Relaxed surfaces of Pt2S3 (R-3m)

Miller indices refer to the conventional cell with roughly a = 3.6 Å, c = 50.9 Å. A slab's termination, or an adsorbate's site, needn't be the most stable one. Unless it was free, the lattice is the bulk crystal's, which may come from another functional.

A (01-12) slab (16 Pt and 24 S atoms), relaxed in r2SCAN+D4:
40
Lattice="3.5722 0 0 0 16.5633 0 0 0 26.4133" pbc="T T F"
S 0 12.242 7.278
S 0 7.379 7.509
S 0 0.664 7.601
Pt 1.786 8.971 7.658
S 0 10.312 8.213
Pt 1.786 13.258 8.443
Pt 1.786 1.601 8.751
S 0 14.387 9.498
Pt 1.786 7.146 9.573
S 0 2.838 9.766
S 1.786 11.869 10.571
S 1.786 0.398 10.74
Pt 0 8.505 10.847
S 1.786 5.719 11.271
Pt 0 13.101 11.533
Pt 0 1.563 11.803
S 1.786 9.449 11.973
S 1.786 14.326 12.549
Pt 0 6.543 12.567
S 1.786 2.772 12.827
S 0 11.865 13.586
Pt 1.786 8.094 13.846
S 0 0.311 13.864
S 0 5.188 14.441
Pt 1.786 13.075 14.611
Pt 1.786 1.536 14.88
S 0 8.918 15.142
Pt 1.786 6.133 15.566
S 0 14.239 15.673
S 0 2.768 15.842
S 1.786 11.799 16.647
Pt 0 7.491 16.841
S 1.786 0.25 16.916
Pt 0 13.036 17.663
Pt 0 1.379 17.971
S 1.786 4.325 18.201
Pt 0 5.666 18.755
S 1.786 13.973 18.812
S 1.786 7.258 18.905
S 1.786 2.395 19.135

A (1 0 -1 10) slab (40 Pt and 60 S atoms), relaxed in r2SCAN+D4:
100
Lattice="7.1445 0 0 0 19.4018 0 0 0 25.3025" pbc="T T F"
S 1.797 1.706 6.222
S 5.367 2.467 6.454
S 5.363 9.055 7.135
S 0.011 15.075 7.056
S 3.577 15.076 7.053
S 1.792 9.045 7.168
Pt 0.237 2.698 7.537
Pt 3.351 2.7 7.543
Pt 5.366 4.601 7.474
Pt 1.793 4.807 7.48
Pt 0.005 10.478 7.546
Pt 3.577 10.479 7.545
Pt 1.794 16.481 7.538
Pt 5.366 16.471 7.542
S 3.637 6.157 7.65
S 7.094 6.16 7.638
S 1.79 12.074 7.638
S 5.365 12.072 7.633
S 0.002 18.062 7.724
S 3.586 18.062 7.724
S 3.598 3.029 9.787
S 7.136 3.023 9.784
S 0.006 10.68 9.857
S 3.579 10.681 9.852
S 1.794 16.574 9.87
S 5.367 16.574 9.871
Pt 3.595 6.473 10.001
Pt 7.136 6.474 9.987
Pt 1.793 12.249 10.035
Pt 5.365 12.249 10.033
Pt 1.791 4.507 10.116
Pt 5.367 4.495 10.135
Pt 0.008 18.133 10.12
Pt 3.581 18.132 10.121
S 0.007 13.83 10.19
S 3.578 13.829 10.187
S 1.795 0.313 10.278
S 5.366 0.311 10.272
S 1.792 7.905 10.257
S 5.364 7.922 10.279
S 1.795 4.761 12.368
S 5.363 4.781 12.388
S 1.794 12.401 12.42
S 5.365 12.4 12.419
S 0.009 18.296 12.517
S 3.581 18.297 12.518
Pt 0.008 6.231 12.65
Pt 1.796 8.225 12.562
Pt 5.366 8.224 12.584
Pt 0.007 13.981 12.575
Pt 3.579 13.983 12.573
Pt 1.795 0.475 12.67
Pt 5.367 0.477 12.668
Pt 3.578 6.23 12.671
S 1.793 15.563 12.726
S 5.365 15.563 12.726
S 0.009 2.058 12.823
S 3.581 2.057 12.822
S 0.011 9.674 12.846
S 3.579 9.694 12.866
S 0.01 6.53 14.955
S 3.582 6.548 14.976
S 0.008 14.146 14.971
S 3.579 14.144 14.965
S 1.796 0.63 15.055
S 5.367 0.629 15.052
Pt 3.583 9.946 15.118
Pt 0.006 9.958 15.1
Pt 1.794 15.727 15.123
Pt 5.366 15.726 15.123
Pt 0.01 2.21 15.209
Pt 3.581 2.21 15.207
Pt 1.779 7.98 15.232
Pt 5.383 7.978 15.246
S 1.795 3.778 15.389
S 5.369 3.779 15.385
S 1.776 11.423 15.449
S 0.008 17.285 15.372
S 3.58 17.285 15.373
S 5.383 11.429 15.452
S 1.789 15.796 17.519
S 5.372 15.796 17.52
S 0.009 2.389 17.608
S 3.584 2.387 17.604
S 1.738 8.295 17.582
S 5.424 8.293 17.594
Pt 1.798 3.982 17.696
Pt 5.369 3.983 17.695
Pt 2.021 11.753 17.693
Pt 5.138 11.754 17.699
Pt 0.008 17.387 17.701
Pt 3.581 17.378 17.706
Pt 3.581 9.645 17.754
Pt 0.008 9.851 17.761
S 0.011 5.405 18.11
S 3.582 5.415 18.079
S 1.798 18.783 18.19
S 5.363 18.784 18.187
S 0.007 11.984 18.783
S 3.577 12.747 19.012

A (0 1 -1 11) slab (40 Pt and 60 S atoms), relaxed in r2SCAN+D4 with the first 50 atoms held:
100
Lattice="7.1445 0 0 1.7861 19.969 0 0 0 29.7454" pbc="T T F"
Pt 1.786 15.038 11.547
Pt 5.358 15.038 11.547
Pt 1.786 0.779 11.73
Pt 5.358 0.779 11.73
S 3.572 6.91 12.202
S 7.144 6.91 12.202
S 3.572 3.64 12.451
S 7.144 3.64 12.451
S 1.786 12.871 12.557
S 5.358 12.871 12.557
S 1.786 9.494 12.732
S 5.358 9.494 12.732
S 3.572 18.724 12.838
S 7.144 18.724 12.838
S 3.572 15.454 13.088
S 7.144 15.454 13.088
Pt 3.572 1.616 13.56
Pt 7.144 1.616 13.56
Pt 1.786 7.326 13.742
Pt 5.358 7.326 13.742
Pt 3.572 13.281 14.094
Pt 7.144 13.281 14.094
Pt 1.786 18.991 14.276
Pt 5.358 18.991 14.276
S 1.786 5.153 14.748
S 5.358 5.153 14.748
S 1.786 1.883 14.997
S 5.358 1.883 14.997
S 3.572 11.114 15.103
S 7.144 11.114 15.103
S 3.572 7.736 15.278
S 7.144 7.736 15.278
S 1.786 16.967 15.385
S 5.358 16.967 15.385
S 1.786 13.697 15.634
S 5.358 13.697 15.634
Pt 3.572 19.828 16.106
Pt 7.144 19.828 16.106
Pt 3.572 5.569 16.288
Pt 7.144 5.569 16.288
Pt 1.786 11.524 16.64
Pt 5.358 11.524 16.64
Pt 3.572 17.234 16.822
Pt 7.144 17.234 16.822
S 3.572 3.395 17.294
S 7.144 3.395 17.294
S 3.572 0.126 17.543
S 7.144 0.126 17.543
S 1.786 5.979 17.824
S 5.358 5.979 17.824
S 3.572 10.76 7.21
S 7.144 10.76 7.21
S 1.785 16.612 7.544
S 5.357 16.611 7.544
S 5.356 3.451 7.802
S 1.783 3.565 8.607
Pt 1.785 10.844 8.684
Pt 5.357 10.844 8.684
Pt 3.571 16.744 9.016
Pt 7.143 16.743 9.016
Pt 3.773 2.573 9.174
Pt 6.94 2.573 9.173
S 1.786 8.737 9.673
S 5.358 8.737 9.673
S 3.572 14.647 10.01
S 7.144 14.647 10.01
S 3.546 0.559 10.23
S 7.168 0.558 10.226
S 3.571 11.297 10.206
S 7.144 11.298 10.206
S 1.785 17.214 10.537
S 5.357 17.214 10.536
Pt 1.785 3.317 10.95
Pt 5.358 3.368 11.08
Pt 3.572 9.105 11.214
Pt 7.144 9.105 11.214
S 1.786 9.335 17.646
S 5.358 9.336 17.646
S 3.523 15.138 17.944
S 7.195 15.137 17.948
S 3.572 11.91 18.181
S 7.145 11.91 18.181
Pt 1.788 18.091 18.603
Pt 5.356 18.083 18.605
Pt 1.786 3.87 18.815
Pt 5.358 3.871 18.815
Pt 3.572 9.795 19.166
Pt 7.145 9.794 19.166
Pt 5.358 15.473 19.269
Pt 1.788 15.538 19.448
S 3.552 18.3 20.109
S 7.166 18.299 20.102
S 3.572 4.004 20.286
S 7.144 4.003 20.287
S 1.786 9.929 20.64
S 5.358 9.931 20.638
Pt 3.797 16.307 21.186
Pt 6.924 16.308 21.184
S 1.789 15.361 21.797
S 5.362 15.406 22.562

A (10-14) slab (16 Pt and 24 S atoms), relaxed in r2SCAN+D4:
40
Lattice="3.5722 0 0 0 16.9441 0 0 0 28.8752" pbc="T T F"
S 0 0.462 7.115
Pt 1.786 1.674 7.966
S 1.786 7.2 8.466
S 0 3.131 8.628
Pt 0 6.908 9.862
S 1.786 0.975 10.177
Pt 1.786 8.842 10.305
Pt 0 2.382 10.908
S 0 10.214 10.872
S 1.786 13.14 11.239
S 1.786 3.82 11.567
S 0 6.428 12.098
Pt 0 14.379 12.053
S 1.786 15.851 12.667
Pt 1.786 7.807 12.769
S 0 1.75 13.215
Pt 0 9.74 13.193
Pt 1.786 3.203 13.873
S 1.786 11.044 13.876
S 0 13.813 14.325
S 0 4.638 14.55
S 1.786 7.407 14.999
Pt 1.786 15.247 15.002
Pt 0 8.71 15.682
S 0 16.7 15.66
Pt 1.786 10.644 16.106
S 1.786 2.6 16.208
Pt 0 4.071 16.822
S 0 12.022 16.777
S 1.786 14.63 17.308
S 1.786 5.31 17.636
S 0 8.237 18.003
Pt 0 16.069 17.967
Pt 1.786 9.609 18.57
S 1.786 0.531 18.698
Pt 0 11.542 19.014
S 0 15.319 20.247
S 1.786 11.25 20.409
Pt 1.786 16.777 20.909
S 0 1.044 21.76

A (10-11) slab (16 Pt and 24 S atoms), relaxed in r2SCAN+D4:
40
Lattice="3.5722 0 0 -1.7861 16.4667 0 0 0 26.3323" pbc="T T F"
S 1.786 7.212 6.78
S 1.786 1.169 7.435
S 0 12.643 7.733
Pt 0 7.177 8.156
Pt 0 2.249 8.453
Pt 1.786 13.738 8.732
Pt 1.786 8.947 9
S 1.786 3.598 9.304
S 0 15.09 9.574
S 0 10.115 9.859
S 0 6.318 10.242
S 0 1.322 10.584
S 1.786 12.802 10.861
Pt 1.786 7.484 11.228
Pt 1.786 2.612 11.496
Pt 0 14.089 11.767
Pt 0 9.269 12.065
S 0 3.946 12.372
S 1.786 15.412 12.646
S 1.786 10.428 13.004
S 1.786 6.62 13.329
S 1.786 1.636 13.686
S 0 13.102 13.961
Pt 0 7.779 14.267
Pt 0 2.959 14.565
Pt 1.786 14.436 14.836
Pt 1.786 9.564 15.104
S 1.786 4.246 15.471
S 0 15.726 15.749
S 0 10.73 16.09
S 0 6.933 16.474
S 0 1.958 16.758
S 1.786 13.45 17.029
Pt 1.786 8.101 17.333
Pt 1.786 3.31 17.6
Pt 0 14.799 17.879
Pt 0 9.871 18.176
S 0 4.405 18.599
S 1.786 15.879 18.898
S 1.786 9.836 19.552
